Relaxed point defects in Ga4SnSb2Se (I-42m)

Each is one defect in a periodic cell, named by the atoms that it adds and removes. Nearby atoms may have rearranged, and its site needn't be the most stable one. Unless it was free, the lattice is the bulk crystal's, which may come from another functional.

Fe in place of one Ga atom (FeGa23Sb12Se6Sn6, charge +1, atomic moments summing to 3.6 μB), loosely relaxed in r2SCAN+rVV10:
48
Lattice="3.0159 -9.0477 -6.0405 3.0159 9.0477 -6.0405 9.0477 -3.0159 6.0405" pbc="T T T"
Sb 6.031 -3.01 -9.044
Ga 7.531 -4.529 -7.515
Ga 4.542 -1.48 -7.517
Ga 10.582 -1.51 -7.513
Ga 4.518 4.534 -7.527
Fe 7.346 1.337 -7.447
Se 6.049 -6.025 -6.045
Sn 9.047 -3.014 -6.034
Se 6.008 -0.011 -5.966
Se 5.998 6.051 -6.034
Ga 7.571 -7.489 -4.598
Ga 4.568 -4.524 -4.584
Ga 10.62 -4.509 -4.588
Ga 10.575 1.445 -4.609
Ga 7.443 4.492 -4.633
Ga 7.539 -1.502 -4.532
Ga 13.592 -1.458 -4.531
Ga 4.483 1.48 -4.524
Ga 4.536 7.59 -4.496
Sb 3.104 -6.017 -2.96
Sb 9.095 -6.007 -3.047
Sb 6.029 -3.015 -3.001
Sb 12.082 -2.989 -3.007
Sb 2.98 -0.023 -2.988
Sb 9.057 -0.004 -3.012
Sb 6.01 2.999 -3.019
Sb 6.09 -8.9 -2.924
Ga 10.546 -7.559 -1.509
Ga 7.574 -4.517 -1.509
Ga 4.483 -1.544 -1.471
Ga 10.523 -1.544 -1.472
Ga 7.564 1.53 -1.488
Ga 1.53 1.551 -1.467
Ga 10.532 4.504 -1.473
Sn 6.007 -6.13 -0.132
Sn 12.06 -12.041 -0.004
Se 9.09 -9.061 -0.028
Sn 12.055 -6.042 -0.006
Se 9.027 -3.039 -0.005
Sn 6.031 -0.016 -0.031
Sn 12.053 -0.016 -0.001
Se 9.055 3.016 -0.01
Ga 10.539 -4.507 1.457
Ga 7.562 -1.522 1.453
Ga 10.548 1.532 1.454
Sb 6.019 -3.064 2.934
Sb 9.024 -6.032 2.978
Sb 9.055 -0.001 3.012

Fe in place of one Ga atom (FeGa23Sb12Se6Sn6, charge +3, atomic moments summing to 2.3 μB), loosely relaxed in r2SCAN+rVV10:
48
Lattice="3.0159 -9.0477 -6.0405 3.0159 9.0477 -6.0405 9.0477 -3.0159 6.0405" pbc="T T T"
Sb 6.032 -3.012 -9.049
Ga 7.545 -4.523 -7.513
Ga 4.553 -1.469 -7.497
Ga 10.571 -1.504 -7.493
Ga 4.502 4.526 -7.496
Fe 7.363 1.318 -7.431
Se 6.055 -6.013 -6.059
Sn 9.043 -3.006 -6.022
Se 6.039 -0.013 -5.968
Se 5.979 6.051 -6.04
Ga 7.551 -7.466 -4.602
Ga 4.602 -4.523 -4.595
Ga 10.64 -4.518 -4.586
Ga 10.567 1.378 -4.627
Ga 7.422 4.514 -4.624
Ga 7.542 -1.51 -4.502
Ga 13.614 -1.488 -4.516
Ga 4.509 1.474 -4.501
Ga 4.522 7.578 -4.51
Sb 9.087 -6.005 -3.062
Sb 6.059 -8.892 -2.962
Sb 6.018 -3.011 -2.997
Sb 12.086 -2.987 -2.996
Sb 2.984 -0.026 -2.999
Sb 9.035 0.003 -2.998
Sb 6.012 3.005 -3.013
Sb 3.184 -6.015 -2.935
Ga 10.548 -7.543 -1.51
Ga 7.567 -4.524 -1.511
Ga 4.478 -1.551 -1.458
Ga 10.505 -1.539 -1.468
Ga 7.549 1.538 -1.463
Ga 1.534 1.566 -1.467
Ga 10.531 4.511 -1.489
Sn 5.971 -6.111 -0.139
Se 9.119 -9.072 -0.032
Sn 12.064 -6.042 -0.003
Se 9.012 -3.044 -0.015
Sn 6.021 -0.018 -0.02
Sn 12.057 -0.048 0.003
Se 9.058 3.022 -0.023
Ga 10.54 1.568 1.448
Ga 10.51 -4.483 1.461
Ga 7.565 -1.541 1.47
Sb 9.01 -6.056 2.928
Sb 5.996 -3.054 2.931
Sb 9.076 0.007 2.976
Sn 9.058 -3.002 6.001

Fe in place of one Ga atom (FeGa23Sb12Se6Sn6, charge -3, atomic moments summing to 2.2 μB), loosely relaxed in r2SCAN+rVV10:
48
Lattice="3.0159 -9.0477 -6.0405 3.0159 9.0477 -6.0405 9.0477 -3.0159 6.0405" pbc="T T T"
Sn 6.031 0.017 -12.002
Sb 6.054 -2.988 -9.056
Sb 8.972 0.072 -8.988
Sb 6.092 2.929 -8.964
Ga 10.557 -1.458 -7.603
Ga 4.587 4.548 -7.584
Ga 7.519 -4.548 -7.52
Ga 4.531 -1.5 -7.496
Fe 7.353 1.311 -7.469
Sn 8.928 2.889 -6.197
Sn 9.063 -2.984 -6.074
Sn 3.052 3.056 -6.059
Se 6.034 -6.041 -6.027
Se 6.011 -0.028 -6.01
Ga 10.56 -4.522 -4.584
Ga 7.503 -1.503 -4.578
Ga 4.541 1.477 -4.59
Ga 10.535 1.572 -4.628
Ga 7.608 4.505 -4.634
Ga 4.628 7.545 -4.557
Ga 7.5 -7.576 -4.545
Ga 4.478 -4.591 -4.531
Ga 13.558 -1.402 -4.547
Sb 6.042 3.043 -3.051
Sb 9.038 -6.024 -3.03
Sb 6.043 -3.053 -3.018
Sb 12.077 -3.003 -3.023
Sb 3.023 -0.001 -2.998
Sb 9.073 0.008 -3.047
Sb 12.05 3.03 -3.003
Ga 10.508 -7.553 -1.477
Ga 4.532 -1.547 -1.48
Ga 10.556 -1.505 -1.477
Ga 1.511 1.506 -1.452
Ga 7.56 1.527 -1.521
Ga 10.567 4.548 -1.461
Ga 7.529 -4.555 -1.418
Se 9.011 -9.03 -0.02
Sn 12.058 -6.055 0.006
Se 3.051 -3.032 -0.004
Se 9.071 -3.003 0.006
Sn 6.046 0.02 -0.01
Se 9.061 3.031 -0.007
Ga 10.539 -4.517 1.477
Ga 7.566 -1.517 1.464
Ga 10.56 1.533 1.471
Sb 6.046 -3.015 3.023
Sb 9.055 0.013 3.036

Fe in place of one Ga atom (FeGa23Sb12Se6Sn6, charge -2, atomic moments summing to 2.8 μB), loosely relaxed in r2SCAN+rVV10:
48
Lattice="3.0159 -9.0477 -6.0405 3.0159 9.0477 -6.0405 9.0477 -3.0159 6.0405" pbc="T T T"
Sn 6.022 -0.001 -12.014
Sb 6.048 -2.981 -9.053
Sb 8.983 0.083 -8.985
Sb 6.103 2.961 -8.972
Ga 10.56 -1.455 -7.589
Ga 4.57 4.548 -7.581
Ga 7.525 -4.539 -7.524
Ga 4.535 -1.487 -7.488
Fe 7.339 1.308 -7.496
Sn 8.904 2.869 -6.205
Sn 9.054 -2.99 -6.064
Sn 3.039 3.03 -6.064
Se 6.039 -6.034 -6.038
Se 6.019 -0.016 -6.005
Ga 10.576 -4.514 -4.576
Ga 7.502 -1.497 -4.564
Ga 4.54 1.473 -4.576
Ga 10.532 1.56 -4.631
Ga 7.596 4.508 -4.634
Ga 7.51 -7.561 -4.543
Ga 4.501 -4.563 -4.54
Ga 13.583 -1.399 -4.537
Ga 4.633 7.554 -4.546
Sb 9.047 -6.017 -3.034
Sb 6.046 -3.046 -3.009
Sb 12.086 -2.999 -3.025
Sb 3.015 -0.002 -2.995
Sb 9.067 0.002 -3.042
Sb 6.041 3.03 -3.043
Ga 10.517 -7.555 -1.488
Ga 4.523 -1.546 -1.48
Ga 10.547 -1.519 -1.483
Ga 7.56 1.519 -1.503
Ga 10.56 4.536 -1.465
Ga 7.529 -4.561 -1.418
Ga 1.511 1.51 -1.448
Se 9.029 -9.038 -0.021
Sn 12.05 -6.051 0
Se 3.035 -3.03 -0.013
Se 9.059 -3.012 0.003
Sn 6.034 0.003 -0.004
Se 9.06 3.019 -0.004
Ga 10.542 -4.507 1.479
Ga 7.57 -1.518 1.472
Ga 10.576 1.537 1.475
Sb 9.028 -6.019 3.014
Sb 6.041 -3.021 3.015
Sb 9.064 0.011 3.027

Fe in place of one Ga atom (FeGa23Sb12Se6Sn6, atomic moments summing to 4.2 μB), loosely relaxed in r2SCAN+rVV10:
48
Lattice="3.0159 -9.0477 -6.0405 3.0159 9.0477 -6.0405 9.0477 -3.0159 6.0405" pbc="T T T"
Sn 6.034 0.004 -12.062
Sb 6.041 -3.007 -9.06
Ga 7.527 -4.539 -7.527
Ga 4.53 -1.503 -7.522
Ga 10.576 -1.496 -7.529
Fe 7.363 1.321 -7.469
Ga 4.529 4.536 -7.524
Sn 8.977 2.936 -6.179
Se 6.043 -6.024 -6.044
Sn 9.045 -3.013 -6.046
Se 5.994 -0.036 -5.986
Se 6.022 6.028 -6.039
Ga 7.548 -7.508 -4.583
Ga 4.556 -4.521 -4.579
Ga 10.597 -4.518 -4.582
Ga 10.553 1.497 -4.624
Ga 7.538 4.511 -4.617
Ga 7.534 -1.502 -4.543
Ga 13.596 -1.449 -4.537
Ga 4.515 1.488 -4.541
Ga 4.574 7.554 -4.539
Sb 6.045 -8.973 -2.978
Sb 3.096 -6.022 -2.96
Sb 9.07 -6.012 -3.031
Sb 6.032 -3.012 -3.001
Sb 12.079 -2.995 -3.018
Sb 2.997 -0.006 -2.993
Sb 9.057 0.009 -3.025
Sb 6.034 3.021 -3.029
Ga 10.527 -7.563 -1.493
Ga 7.56 -4.519 -1.478
Ga 4.49 -1.539 -1.469
Ga 10.528 -1.53 -1.485
Ga 1.52 1.535 -1.461
Ga 7.557 1.526 -1.489
Ga 10.542 4.51 -1.462
Se 9.066 -9.054 -0.015
Sn 12.042 -6.043 -0.005
Se 9.037 -3.023 -0.003
Sn 6.031 -0.01 -0.014
Sn 12.055 -0.012 -0.003
Se 9.053 3.013 -0.004
Ga 10.539 -4.498 1.468
Ga 7.567 -1.516 1.468
Ga 10.548 1.532 1.467
Sb 9.029 -6.029 2.992
Sb 6.038 -3.033 2.993
Sb 9.055 0.007 3.024

Fe in place of one Ga atom (FeGa23Sb12Se6Sn6, charge +2, atomic moments summing to 2.9 μB), loosely relaxed in r2SCAN+rVV10:
48
Lattice="3.0159 -9.0477 -6.0405 3.0159 9.0477 -6.0405 9.0477 -3.0159 6.0405" pbc="T T T"
Sb 6.034 -3.012 -9.049
Ga 7.54 -4.518 -7.517
Ga 4.568 -1.482 -7.505
Ga 10.574 -1.511 -7.505
Ga 4.498 4.515 -7.502
Fe 7.368 1.324 -7.438
Se 6.051 -6.014 -6.054
Sn 9.05 -3.015 -6.026
Se 6.033 -0.008 -5.962
Se 5.985 6.046 -6.044
Ga 7.561 -7.468 -4.597
Ga 4.593 -4.509 -4.595
Ga 10.632 -4.509 -4.587
Ga 10.575 1.384 -4.619
Ga 7.43 4.513 -4.618
Ga 7.545 -1.505 -4.523
Ga 13.606 -1.486 -4.506
Ga 4.496 1.472 -4.514
Ga 4.532 7.571 -4.507
Sb 6.07 -8.906 -2.955
Sb 9.087 -5.998 -3.047
Sb 6.022 -3 -3
Sb 12.085 -3.001 -2.989
Sb 2.97 -0.024 -2.99
Sb 9.043 -0.005 -3
Sb 6.009 3.002 -3.02
Sb 3.165 -6.007 -2.942
Ga 10.543 -7.552 -1.518
Ga 7.566 -4.508 -1.514
Ga 10.512 -1.553 -1.462
Ga 4.472 -1.535 -1.466
Ga 7.558 1.545 -1.476
Ga 1.533 1.571 -1.478
Ga 10.534 4.505 -1.474
Sn 5.981 -6.11 -0.142
Se 9.107 -9.072 -0.035
Sn 12.049 -6.038 -0.014
Se 9.007 -3.046 0.001
Sn 0.015 0.019 -0.028
Sn 6.024 -0.01 -0.029
Sn 12.04 -0.037 0.012
Se 9.064 3.018 -0.011
Ga 10.532 -4.498 1.452
Ga 7.558 -1.519 1.456
Ga 10.543 1.539 1.459
Sb 9.013 -6.047 2.935
Sb 6.015 -3.057 2.929
Sb 9.047 0.007 3.003
